Relaxed structures: Fm-3m NaBr(100) on 6H SiC(10-10)

5 cells of NaBr(100) on 2 of SiC(10-10), with [001] along [1-210]; the film is strained by +4.4% and +2.5% in the plane and −1.2% along its normal. The learned potential PET-MAD placed the film on the substrate, for up to three pairs of terminations. DFT then relaxed up to 6 Å on each side of the interface, with the rest of the substrate held and the rest of the film rigid, and the same atoms of each slab alone.

The interface (35 Br, 84 C, 35 Na and 84 Si atoms), relaxed in r2SCAN+rVV10:
238
Lattice="-6.1485 0 0 -3.0743 -15.0858 0 0 0 51.2" pbc="T T F"
C -7.684 -13.273 6.522
C -4.61 -13.273 6.522
Si -7.686 -14.983 6.593
Si -4.612 -14.983 6.593
Si -6.148 -12.534 7.164
Si -3.074 -12.534 7.164
C -6.148 -0.744 7.176
C -3.074 -0.744 7.176
Si -6.15 -2.596 7.273
Si -3.076 -2.596 7.273
C -6.151 -10.738 7.398
C -3.076 -10.738 7.398
Si -7.688 -9.983 8.011
Si -4.613 -9.983 8.011
C -4.612 -3.194 8.144
C -1.538 -3.194 8.144
C -7.689 -8.182 8.266
C -4.614 -8.182 8.266
Si -4.614 -5.052 8.285
Si -1.54 -5.052 8.285
C -6.147 -13.207 9.046
C -3.073 -13.207 9.046
Si -6.151 -7.586 8.983
Si -3.077 -7.586 8.983
Si -6.148 -15.056 9.057
Si -3.073 -15.056 9.057
C -6.151 -5.668 9.057
C -3.077 -5.668 9.057
Si -7.684 -12.552 9.902
Si -4.61 -12.552 9.902
C -7.685 -10.683 9.927
C -4.611 -10.683 9.927
Si -4.612 -2.52 9.943
Si -1.538 -2.52 9.943
C -4.611 -0.653 9.899
C -1.536 -0.653 9.899
Si -6.149 -10.056 10.786
Si -3.074 -10.056 10.786
C -6.149 -8.164 10.831
C -3.075 -8.164 10.831
C -6.149 -3.154 10.804
C -3.075 -3.154 10.804
Si -6.15 -5.039 10.85
Si -3.076 -5.039 10.85
Si -7.685 -15.067 11.701
Si -4.611 -15.067 11.701
C -7.685 -13.194 11.698
C -4.611 -13.194 11.698
Si -7.687 -7.566 11.691
Si -4.612 -7.566 11.691
C -4.613 -5.655 11.7
C -1.539 -5.655 11.7
Si -6.149 -12.566 12.584
Si -3.074 -12.566 12.584
C -6.148 -10.681 12.584
C -3.074 -10.681 12.584
Si -6.148 -2.512 12.584
Si -3.074 -2.512 12.584
C -6.148 -0.627 12.584
C -3.074 -0.627 12.584
Si -7.686 -10.055 13.471
Si -4.611 -10.055 13.471
C -7.686 -8.17 13.471
C -4.611 -8.17 13.471
Si -4.611 -5.024 13.471
Si -1.537 -5.024 13.471
C -4.611 -3.138 13.471
C -1.537 -3.138 13.471
Si -6.148 -15.082 14.358
Si -3.074 -15.082 14.358
C -6.149 -13.191 14.358
C -3.074 -13.191 14.358
Si -6.148 -7.539 14.358
Si -3.074 -7.539 14.358
C -6.148 -5.648 14.358
C -3.074 -5.648 14.358
Si -7.686 -12.566 15.246
Si -4.611 -12.566 15.246
C -7.686 -10.681 15.246
C -4.611 -10.681 15.246
Si -4.611 -2.512 15.246
Si -1.537 -2.512 15.246
C -4.611 -0.627 15.246
C -1.537 -0.627 15.246
Si -6.148 -10.055 16.133
Si -3.074 -10.055 16.133
C -6.148 -8.17 16.133
C -3.074 -8.17 16.133
Si -6.148 -5.024 16.133
Si -3.074 -5.024 16.133
C -6.148 -3.138 16.133
C -3.074 -3.138 16.133
Si -7.686 -15.082 17.021
Si -4.611 -15.082 17.021
C -7.686 -13.191 17.021
C -4.611 -13.191 17.021
Si -4.611 -7.539 17.021
Si -1.537 -7.539 17.021
C -4.611 -5.648 17.021
C -1.537 -5.648 17.021
Si -6.149 -12.566 17.908
Si -3.074 -12.566 17.908
C -6.148 -10.681 17.908
C -3.074 -10.681 17.908
Si -6.148 -2.512 17.908
Si -3.074 -2.512 17.908
C -6.148 -0.627 17.908
C -3.074 -0.627 17.908
Si -7.686 -10.055 18.796
Si -4.611 -10.055 18.796
C -7.686 -8.17 18.796
C -4.611 -8.17 18.796
Si -4.611 -5.024 18.796
Si -1.537 -5.024 18.796
C -4.611 -3.138 18.796
C -1.537 -3.138 18.796
C -6.154 -13.189 19.692
C -3.076 -13.198 19.684
Si -6.15 -7.53 19.684
Si -3.074 -7.531 19.683
C -6.148 -5.652 19.678
C -3.075 -5.653 19.672
Si -6.15 -0.021 19.694
Si -3.075 -0.016 19.693
Si -4.609 -12.573 20.543
Si -7.697 -12.568 20.551
C -7.677 -10.685 20.583
C -4.605 -10.688 20.592
Si -4.612 -2.507 20.583
Si -1.536 -2.506 20.587
C -4.612 -0.618 20.561
C -1.54 -0.616 20.56
C -6.151 -3.147 21.449
C -3.07 -3.133 21.438
Si -3.064 -10.055 21.475
Si -6.136 -10.047 21.46
C -6.15 -8.176 21.49
C -3.075 -8.185 21.475
Si -6.14 -5.011 21.469
Si -3.081 -5.004 21.457
C -4.604 -13.205 22.337
Si -4.603 -7.495 22.343
Si -1.552 -7.506 22.341
C -4.605 -5.635 22.338
C -1.541 -5.646 22.318
C -7.724 -13.208 22.375
Si -4.624 -0.054 22.392
Si -1.535 -0.06 22.395
Si -6.156 -12.535 23.002
Si -3.104 -12.565 23.193
C -6.154 -0.62 23.208
C -3.08 -0.588 23.214
C -6.124 -10.71 23.296
C -3.048 -10.707 23.294
Si -6.089 -2.454 23.302
Si -3.123 -2.449 23.271
C -1.537 -3.178 23.876
Si -7.662 -10.048 24.11
C -4.591 -3.097 24.13
Si -4.574 -10.069 24.248
C -7.717 -8.198 24.198
C -4.589 -8.183 24.15
Si -1.565 -4.99 24.154
Si -4.577 -4.926 24.185
Si -6.135 -7.394 24.738
Si -3.109 -7.365 24.947
C -6.147 -5.678 24.852
C -3.061 -5.595 25.002
Na -4.72 -0.575 25.225
Br -3.459 -13.213 25.448
Na -1.577 -0.899 25.379
Br -7.349 -10.757 26.324
Na -3.842 -3.365 26.734
Na -4.217 -10.788 27.163
Br -3.325 -8.019 27.241
Na -1.287 -5.747 27.176
Br -6.751 -3.068 27.237
Br -3.33 -0.456 27.47
Br -6.786 -6.899 29.95
Br -3.651 -3.98 29.965
Br -6.77 -12.752 30.104
Br -3.808 -10.071 30.054
Na -3.758 -6.901 30.123
Na -6.702 -3.627 30.079
Na -3.663 -13.053 30.241
Na -6.894 -9.893 30.188
Na -3.654 -0.812 30.165
Br -0.542 -0.765 30.267
Na -6.77 -12.913 33.043
Br -3.696 -12.913 33.043
Br -6.77 -9.896 33.043
Na -3.696 -9.896 33.043
Na -6.77 -6.879 33.043
Br -3.696 -6.879 33.043
Br -6.77 -3.862 33.043
Na -3.696 -3.862 33.043
Br -3.696 -0.845 33.043
Na -0.621 -0.845 33.043
Br -6.77 -12.913 35.953
Na -3.696 -12.913 35.953
Na -6.77 -9.896 35.953
Br -3.696 -9.896 35.953
Br -6.77 -6.879 35.953
Na -3.696 -6.879 35.953
Na -6.77 -3.862 35.953
Br -3.696 -3.862 35.953
Na -3.696 -0.845 35.953
Br -0.621 -0.845 35.953
Na -6.77 -12.913 38.864
Br -3.696 -12.913 38.864
Br -6.77 -9.896 38.864
Na -3.696 -9.896 38.864
Na -6.77 -6.879 38.864
Br -3.696 -6.879 38.864
Br -6.77 -3.862 38.864
Na -3.696 -3.862 38.864
Br -3.696 -0.845 38.864
Na -0.621 -0.845 38.864
Br -6.771 -12.915 41.764
Na -3.682 -12.907 41.801
Na -6.756 -9.89 41.801
Br -3.697 -9.897 41.764
Br -6.771 -6.88 41.764
Na -3.682 -6.873 41.801
Na -6.756 -3.855 41.801
Br -3.697 -3.863 41.764
Na -3.682 -0.838 41.801
Br -0.623 -0.846 41.764
Na -6.765 -12.913 44.63
Na -3.691 -9.895 44.63
Na -6.765 -6.878 44.63
Na -3.691 -3.861 44.63
Na -0.616 -0.844 44.63
Br -3.693 -12.915 44.748
Br -6.767 -9.898 44.748
Br -3.693 -6.881 44.748
Br -6.767 -3.864 44.748
Br -3.692 -0.847 44.748

The strained slab of Fm-3m NaBr(100) alone (35 Br and 35 Na atoms), relaxed in r2SCAN+rVV10:
70
Lattice="-6.1485 0 0 -3.0743 -15.0858 0 0 0 30.72" pbc="T T F"
Br -3.474 -13 6.565
Br -6.549 -9.983 6.565
Br -3.474 -6.966 6.565
Br -6.549 -3.949 6.565
Br -3.474 -0.932 6.565
Na -6.548 -13 6.682
Na -3.474 -9.982 6.682
Na -6.548 -6.965 6.682
Na -3.474 -3.948 6.682
Na -0.399 -0.931 6.682
Na -3.476 -13 9.515
Na -6.55 -9.983 9.515
Na -3.476 -6.966 9.515
Na -6.55 -3.948 9.515
Na -3.476 -0.931 9.515
Br -6.551 -13 9.551
Br -3.477 -9.983 9.551
Br -6.551 -6.966 9.551
Br -3.477 -3.949 9.551
Br -0.403 -0.931 9.551
Na -6.554 -12.999 12.45
Br -3.479 -12.999 12.45
Br -6.554 -9.982 12.45
Na -3.479 -9.982 12.45
Na -6.554 -6.965 12.45
Br -3.479 -6.965 12.45
Br -6.554 -3.948 12.45
Na -3.479 -3.948 12.45
Br -3.479 -0.931 12.45
Na -0.405 -0.931 12.45
Br -6.554 -12.999 15.361
Na -3.479 -12.999 15.361
Na -6.554 -9.982 15.361
Br -3.479 -9.982 15.361
Br -6.554 -6.965 15.361
Na -3.479 -6.965 15.361
Na -6.554 -3.948 15.361
Br -3.479 -3.948 15.361
Na -3.479 -0.931 15.361
Br -0.405 -0.931 15.361
Na -6.554 -12.999 18.271
Br -3.479 -12.999 18.271
Br -6.554 -9.982 18.271
Na -3.479 -9.982 18.271
Na -6.554 -6.965 18.271
Br -3.479 -6.965 18.271
Br -6.554 -3.948 18.271
Na -3.479 -3.948 18.271
Br -3.479 -0.931 18.271
Na -0.405 -0.931 18.271
Br -6.555 -13.001 21.171
Na -3.465 -12.993 21.208
Na -6.54 -9.976 21.208
Br -3.481 -9.984 21.171
Br -6.555 -6.966 21.171
Na -3.465 -6.959 21.208
Na -6.54 -3.942 21.208
Br -3.481 -3.949 21.171
Na -3.465 -0.924 21.208
Br -0.406 -0.932 21.171
Na -6.548 -12.999 24.037
Na -3.474 -9.982 24.037
Na -6.548 -6.965 24.037
Na -3.474 -3.947 24.037
Na -0.4 -0.93 24.037
Br -3.476 -13.002 24.155
Br -6.55 -9.985 24.155
Br -3.476 -6.967 24.155
Br -6.55 -3.95 24.155
Br -3.476 -0.933 24.155

The interface (35 Br, 84 C, 35 Na and 84 Si atoms), relaxed in r2SCAN+rVV10:
238
Lattice="-6.1485 0 0 -3.0743 -15.0858 0 0 0 51.2" pbc="T T F"
Si -7.685 -10.041 6.596
Si -4.61 -10.041 6.596
C -4.612 -3.165 6.619
C -1.537 -3.165 6.619
C -7.689 -8.257 6.736
C -4.615 -8.257 6.736
Si -4.616 -4.886 6.865
Si -1.542 -4.886 6.865
Si -6.152 -7.607 7.418
Si -3.078 -7.607 7.418
C -6.153 -5.708 7.452
C -3.079 -5.708 7.452
C -6.148 -13.239 7.631
C -3.074 -13.239 7.631
Si -6.15 -14.954 7.757
Si -3.076 -14.954 7.757
Si -7.685 -12.57 8.331
Si -4.611 -12.57 8.331
Si -4.612 -2.55 8.328
Si -1.538 -2.55 8.328
C -7.684 -10.707 8.399
C -4.61 -10.707 8.399
C -4.612 -0.673 8.358
C -1.538 -0.673 8.358
Si -6.147 -10.055 9.264
Si -3.073 -10.055 9.264
C -6.15 -8.174 9.276
C -3.076 -8.174 9.276
Si -6.15 -5.021 9.291
Si -3.076 -5.021 9.291
C -6.149 -3.142 9.269
C -3.075 -3.142 9.269
Si -7.688 -7.559 10.146
Si -4.613 -7.559 10.146
C -4.612 -5.658 10.149
C -1.538 -5.658 10.149
Si -7.686 -15.053 10.188
Si -4.612 -15.053 10.188
C -7.686 -13.183 10.178
C -4.612 -13.183 10.178
Si -6.149 -12.563 11.041
Si -3.075 -12.563 11.041
C -6.148 -10.677 11.048
C -3.074 -10.677 11.048
Si -6.149 -2.519 11.039
Si -3.075 -2.519 11.039
C -6.149 -0.635 11.038
C -3.075 -0.635 11.038
Si -7.686 -10.055 11.931
Si -4.611 -10.055 11.931
C -7.686 -8.17 11.931
C -4.611 -8.17 11.931
Si -4.611 -5.024 11.931
Si -1.537 -5.024 11.931
C -4.611 -3.138 11.931
C -1.537 -3.138 11.931
Si -6.148 -15.082 12.819
Si -3.074 -15.082 12.819
C -6.149 -13.191 12.819
C -3.074 -13.191 12.819
Si -6.148 -7.539 12.819
Si -3.074 -7.539 12.819
C -6.148 -5.648 12.819
C -3.074 -5.648 12.819
Si -7.686 -12.566 13.706
Si -4.611 -12.566 13.706
C -7.686 -10.681 13.706
C -4.611 -10.681 13.706
Si -4.611 -2.512 13.706
Si -1.537 -2.512 13.706
C -4.611 -0.627 13.706
C -1.537 -0.627 13.706
Si -6.148 -10.055 14.594
Si -3.074 -10.055 14.594
C -6.148 -8.17 14.594
C -3.074 -8.17 14.594
Si -6.148 -5.024 14.594
Si -3.074 -5.024 14.594
C -6.148 -3.138 14.594
C -3.074 -3.138 14.594
Si -7.686 -15.082 15.481
Si -4.611 -15.082 15.481
C -7.686 -13.191 15.481
C -4.611 -13.191 15.481
Si -4.611 -7.539 15.481
Si -1.537 -7.539 15.481
C -4.611 -5.648 15.481
C -1.537 -5.648 15.481
Si -6.149 -12.566 16.369
Si -3.074 -12.566 16.369
C -6.148 -10.681 16.369
C -3.074 -10.681 16.369
Si -6.148 -2.512 16.369
Si -3.074 -2.512 16.369
C -6.148 -0.627 16.369
C -3.074 -0.627 16.369
Si -7.686 -10.055 17.256
Si -4.611 -10.055 17.256
C -7.686 -8.17 17.256
C -4.611 -8.17 17.256
Si -4.611 -5.024 17.256
Si -1.537 -5.024 17.256
C -4.611 -3.138 17.256
C -1.537 -3.138 17.256
Si -6.148 -15.082 18.143
Si -3.074 -15.082 18.143
C -6.149 -13.191 18.143
C -3.074 -13.191 18.143
Si -6.148 -7.539 18.143
Si -3.074 -7.539 18.143
C -6.148 -5.648 18.143
C -3.074 -5.648 18.143
Si -7.686 -12.566 19.031
Si -4.611 -12.566 19.031
C -7.686 -10.681 19.031
C -4.611 -10.681 19.031
Si -4.611 -2.512 19.031
Si -1.537 -2.512 19.031
C -4.611 -0.627 19.031
C -1.537 -0.627 19.031
Si -6.152 -10.062 19.877
C -6.149 -8.174 19.924
C -3.074 -8.18 19.937
Si -6.147 -5.021 19.923
Si -3.075 -5.021 19.918
C -6.15 -3.133 19.923
C -3.071 -3.145 19.918
Si -3.075 -10.067 19.957
C -7.695 -13.196 20.828
C -4.6 -13.195 20.808
Si -4.614 -7.511 20.778
Si -1.535 -7.51 20.779
C -4.61 -5.643 20.801
C -1.538 -5.638 20.802
Si -4.611 -0.011 20.823
Si -1.528 -0.005 20.811
C -6.15 -10.695 21.591
Si -6.143 -12.595 21.687
Si -3.079 -12.569 21.734
Si -6.143 -2.494 21.692
Si -3.069 -2.522 21.696
C -3.061 -0.658 21.667
C -6.148 -0.596 21.73
C -3.081 -10.681 21.808
Si -7.612 -10.084 22.601
Si -4.704 -10.077 22.611
C -7.675 -8.216 22.621
C -4.621 -8.21 22.618
Si -4.603 -5.046 22.639
Si -1.535 -5.041 22.637
C -4.586 -3.188 22.561
C -1.547 -3.173 22.601
Si -6.146 -7.397 23.239
Si -3.074 -7.428 23.22
C -6.148 -5.682 23.381
C -3.067 -5.712 23.381
C -6.111 -13.367 23.455
Si -3.036 -0.128 23.487
Si -3.122 -15.052 23.61
C -3.091 -13.104 23.576
C -6.83 -10.895 24.099
C -5.387 -10.794 24.2
Si -4.982 -2.434 24.22
Si -1.181 -2.398 24.249
C -4.623 -0.706 24.177
Si -7.571 -12.573 24.341
Si -4.717 -12.514 24.257
C -1.556 -0.668 24.409
Br -2.038 -3.62 26.267
Na -5.202 -9.647 26.67
Na -2.102 -6.691 26.728
Br -4.802 -12.829 26.787
Na -2.043 -0.622 26.894
Br -2.15 -9.588 26.995
Br -5.152 -6.638 27.002
Na -5.189 -3.691 27.04
Na -8.018 -12.841 27.237
Br -5.081 -0.693 27.425
Br -5.146 -9.726 29.886
Na -2.073 -9.583 29.87
Na -5.132 -6.718 29.885
Br -2.058 -6.543 29.868
Na -5.055 -12.679 30.005
Br -8.144 -12.631 30.028
Br -5.12 -3.695 29.959
Na -2.047 -3.604 30.024
Br -2.028 -0.622 29.974
Na -5.111 -0.63 30.112
Na -8.189 -12.68 32.889
Br -5.115 -12.68 32.889
Na -5.115 -9.662 32.889
Br -2.04 -9.662 32.889
Br -5.115 -6.645 32.889
Na -2.04 -6.645 32.889
Na -5.115 -3.628 32.889
Br -2.04 -3.628 32.889
Br -5.115 -0.611 32.889
Na -2.04 -0.611 32.889
Br -8.189 -12.68 35.799
Na -5.115 -12.68 35.799
Br -5.115 -9.662 35.799
Na -2.04 -9.662 35.799
Na -5.115 -6.645 35.799
Br -2.04 -6.645 35.799
Br -5.115 -3.628 35.799
Na -2.04 -3.628 35.799
Na -5.115 -0.611 35.799
Br -2.04 -0.611 35.799
Na -8.189 -12.68 38.71
Br -5.115 -12.68 38.71
Na -5.115 -9.662 38.71
Br -2.04 -9.662 38.71
Br -5.115 -6.645 38.71
Na -2.04 -6.645 38.71
Na -5.115 -3.628 38.71
Br -2.04 -3.628 38.71
Br -5.115 -0.611 38.71
Na -2.04 -0.611 38.71
Br -8.19 -12.681 41.61
Na -5.101 -12.673 41.647
Br -5.116 -9.664 41.61
Na -2.026 -9.656 41.647
Na -5.101 -6.639 41.647
Br -2.042 -6.647 41.61
Br -5.116 -3.629 41.61
Na -2.026 -3.622 41.647
Na -5.101 -0.605 41.647
Br -2.042 -0.612 41.61
Na -8.184 -12.679 44.476
Na -5.109 -9.662 44.476
Na -2.035 -6.645 44.476
Na -5.109 -3.627 44.476
Na -2.035 -0.61 44.476
Br -5.112 -12.682 44.594
Br -2.037 -9.665 44.594
Br -5.111 -6.647 44.594
Br -2.037 -3.63 44.594
Br -5.112 -0.613 44.594

The interface (35 Br, 84 C, 35 Na and 84 Si atoms), relaxed in r2SCAN+rVV10:
238
Lattice="-6.1485 0 0 -3.0743 -15.0858 0 0 0 51.84" pbc="T T F"
Si -6.157 -2.299 6.551
Si -3.083 -2.299 6.551
C -4.618 -3.287 7.126
C -1.543 -3.287 7.126
Si -4.619 -5.105 7.372
Si -1.544 -5.105 7.372
C -6.155 -5.978 7.844
C -3.081 -5.978 7.844
C -7.687 -9.13 7.872
C -4.613 -9.13 7.872
Si -6.147 -15.07 8.079
Si -3.073 -15.07 8.079
C -6.15 -13.272 8.078
C -3.076 -13.272 8.078
Si -6.151 -8.078 8.101
Si -3.077 -8.078 8.101
Si -7.688 -12.504 8.682
Si -4.613 -12.504 8.682
C -7.687 -10.386 8.794
C -4.613 -10.386 8.794
C -4.61 -0.69 8.906
C -1.536 -0.69 8.906
Si -4.612 -2.561 8.965
Si -1.537 -2.561 8.965
Si -6.149 -5.09 9.841
Si -3.075 -5.09 9.841
C -6.148 -3.205 9.805
C -3.074 -3.205 9.805
Si -6.15 -10.034 9.88
Si -3.075 -10.034 9.88
C -6.148 -8.171 9.957
C -3.074 -8.171 9.957
C -7.685 -13.123 10.633
C -4.611 -13.123 10.633
Si -7.685 -15.025 10.678
Si -4.61 -15.025 10.678
C -4.612 -5.673 10.694
C -1.537 -5.673 10.694
Si -7.686 -7.56 10.754
Si -4.612 -7.56 10.754
Si -6.149 -12.573 11.56
Si -3.074 -12.573 11.56
C -6.149 -10.698 11.614
C -3.074 -10.698 11.614
Si -6.149 -2.501 11.606
Si -3.075 -2.501 11.606
C -6.148 -0.611 11.569
C -3.073 -0.611 11.569
Si -7.686 -10.055 12.489
Si -4.611 -10.055 12.489
C -7.686 -8.17 12.489
C -4.611 -8.17 12.489
Si -4.611 -5.024 12.489
Si -1.537 -5.024 12.489
C -4.611 -3.138 12.489
C -1.537 -3.138 12.489
Si -6.148 -15.082 13.376
Si -3.074 -15.082 13.376
C -6.149 -13.191 13.376
C -3.074 -13.191 13.376
Si -6.148 -7.539 13.376
Si -3.074 -7.539 13.376
C -6.148 -5.648 13.376
C -3.074 -5.648 13.376
Si -7.686 -12.566 14.264
Si -4.611 -12.566 14.264
C -7.686 -10.681 14.264
C -4.611 -10.681 14.264
Si -4.611 -2.512 14.264
Si -1.537 -2.512 14.264
C -4.611 -0.627 14.264
C -1.537 -0.627 14.264
Si -6.148 -10.055 15.151
Si -3.074 -10.055 15.151
C -6.148 -8.17 15.151
C -3.074 -8.17 15.151
Si -6.148 -5.024 15.151
Si -3.074 -5.024 15.151
C -6.148 -3.138 15.151
C -3.074 -3.138 15.151
Si -7.686 -15.082 16.038
Si -4.611 -15.082 16.038
C -7.686 -13.191 16.038
C -4.611 -13.191 16.038
Si -4.611 -7.539 16.038
Si -1.537 -7.539 16.038
C -4.611 -5.648 16.038
C -1.537 -5.648 16.038
Si -6.149 -12.566 16.926
Si -3.074 -12.566 16.926
C -6.148 -10.681 16.926
C -3.074 -10.681 16.926
Si -6.148 -2.512 16.926
Si -3.074 -2.512 16.926
C -6.148 -0.627 16.926
C -3.074 -0.627 16.926
Si -7.686 -10.055 17.813
Si -4.611 -10.055 17.813
C -7.686 -8.17 17.813
C -4.611 -8.17 17.813
Si -4.611 -5.024 17.813
Si -1.537 -5.024 17.813
C -4.611 -3.138 17.813
C -1.537 -3.138 17.813
Si -6.148 -15.082 18.701
Si -3.074 -15.082 18.701
C -6.149 -13.191 18.701
C -3.074 -13.191 18.701
Si -6.148 -7.539 18.701
Si -3.074 -7.539 18.701
C -6.148 -5.648 18.701
C -3.074 -5.648 18.701
Si -7.686 -12.566 19.588
Si -4.611 -12.566 19.588
C -7.686 -10.681 19.588
C -4.611 -10.681 19.588
Si -4.611 -2.512 19.588
Si -1.537 -2.512 19.588
C -4.611 -0.627 19.588
C -1.537 -0.627 19.588
Si -6.152 -10.066 20.482
Si -3.076 -10.065 20.48
C -6.152 -8.164 20.485
C -3.071 -8.162 20.49
Si -6.157 -5.016 20.525
Si -3.063 -5.017 20.526
C -6.139 -3.147 20.489
C -3.083 -3.147 20.491
Si -4.611 -15.057 21.302
C -4.608 -13.19 21.349
Si -4.607 -0.005 21.325
C -7.682 -13.209 21.371
Si -4.613 -7.537 21.381
Si -1.535 -7.498 21.393
C -4.61 -5.615 21.443
C -1.535 -5.59 21.45
C -6.167 -0.591 22.098
C -3.051 -0.591 22.108
Si -6.141 -12.654 22.267
Si -3.075 -12.661 22.267
C -6.161 -10.76 22.255
C -3.087 -10.766 22.253
Si -6.191 -2.453 22.255
Si -3.028 -2.454 22.258
Si -7.711 -10.13 23.103
Si -4.619 -10.124 23.107
C -7.678 -8.257 23.106
C -4.619 -8.254 23.129
C -1.533 -2.903 23.283
C -4.61 -2.51 23.286
Si -4.612 -5.371 23.358
Si -1.529 -4.994 23.377
Si -0.086 -0.36 23.949
Si -6.164 -7.663 24.028
Si -3.057 -7.668 24.028
Si -2.978 -0.361 23.963
C -6.115 -13.404 24.117
C -3.08 -13.407 24.096
C -6.18 -5.814 24.102
C -3.032 -5.826 24.073
C -4.605 -1.336 24.09
C -1.531 -1.406 24.483
Si -7.677 -12.663 24.89
Si -4.592 -12.628 24.868
C -7.718 -10.748 24.915
C -4.631 -10.732 24.917
Si -6.185 -9.815 25.5
Si -3.075 -9.781 25.596
Na -7.285 -5.971 26.403
Na -1.404 -1.241 26.988
Br -4.442 -13.242 27.171
Na -4.394 -3.74 27.742
Br -4.453 -0.862 27.681
Br -4.576 -6.551 27.772
Na -7.409 -13.15 27.86
Br -6.315 -10 27.851
Br -1.385 -3.789 27.983
Na -3.043 -8.743 28.381
Br -7.566 -7.051 30.64
Na -4.373 -0.883 30.623
Br -7.375 -12.852 30.66
Br -4.126 -9.978 30.749
Na -4.546 -6.697 30.67
Br -1.297 -0.735 30.678
Na -4.308 -12.95 30.778
Br -4.411 -3.801 30.773
Na -1.341 -3.828 30.754
Na -7.131 -9.913 30.874
Na -7.421 -12.92 33.64
Br -4.346 -12.92 33.64
Br -7.421 -9.903 33.64
Na -4.346 -9.903 33.64
Na -7.421 -6.886 33.64
Br -4.346 -6.886 33.64
Na -4.346 -3.869 33.64
Br -1.272 -3.869 33.64
Br -4.346 -0.852 33.64
Na -1.272 -0.852 33.64
Br -7.421 -12.92 36.551
Na -4.346 -12.92 36.551
Na -7.421 -9.903 36.551
Br -4.346 -9.903 36.551
Br -7.421 -6.886 36.551
Na -4.346 -6.886 36.551
Br -4.346 -3.869 36.551
Na -1.272 -3.869 36.551
Na -4.346 -0.852 36.551
Br -1.272 -0.852 36.551
Na -7.421 -12.92 39.462
Br -4.346 -12.92 39.462
Br -7.421 -9.903 39.462
Na -4.346 -9.903 39.462
Na -7.421 -6.886 39.462
Br -4.346 -6.886 39.462
Na -4.346 -3.869 39.462
Br -1.272 -3.869 39.462
Br -4.346 -0.852 39.462
Na -1.272 -0.852 39.462
Br -7.422 -12.921 42.362
Na -4.332 -12.914 42.398
Na -7.407 -9.897 42.398
Br -4.348 -9.904 42.362
Br -7.422 -6.887 42.362
Na -4.332 -6.88 42.398
Br -4.348 -3.87 42.362
Na -1.258 -3.862 42.398
Br -1.273 -0.853 42.362
Na -4.332 -0.845 42.398
Na -7.415 -12.919 45.228
Na -4.341 -9.902 45.228
Na -7.415 -6.885 45.228
Na -4.341 -3.868 45.228
Na -1.267 -0.851 45.228
Br -4.343 -12.922 45.345
Br -7.417 -9.905 45.345
Br -4.343 -6.888 45.345
Br -1.269 -3.871 45.345
Br -4.343 -0.854 45.345
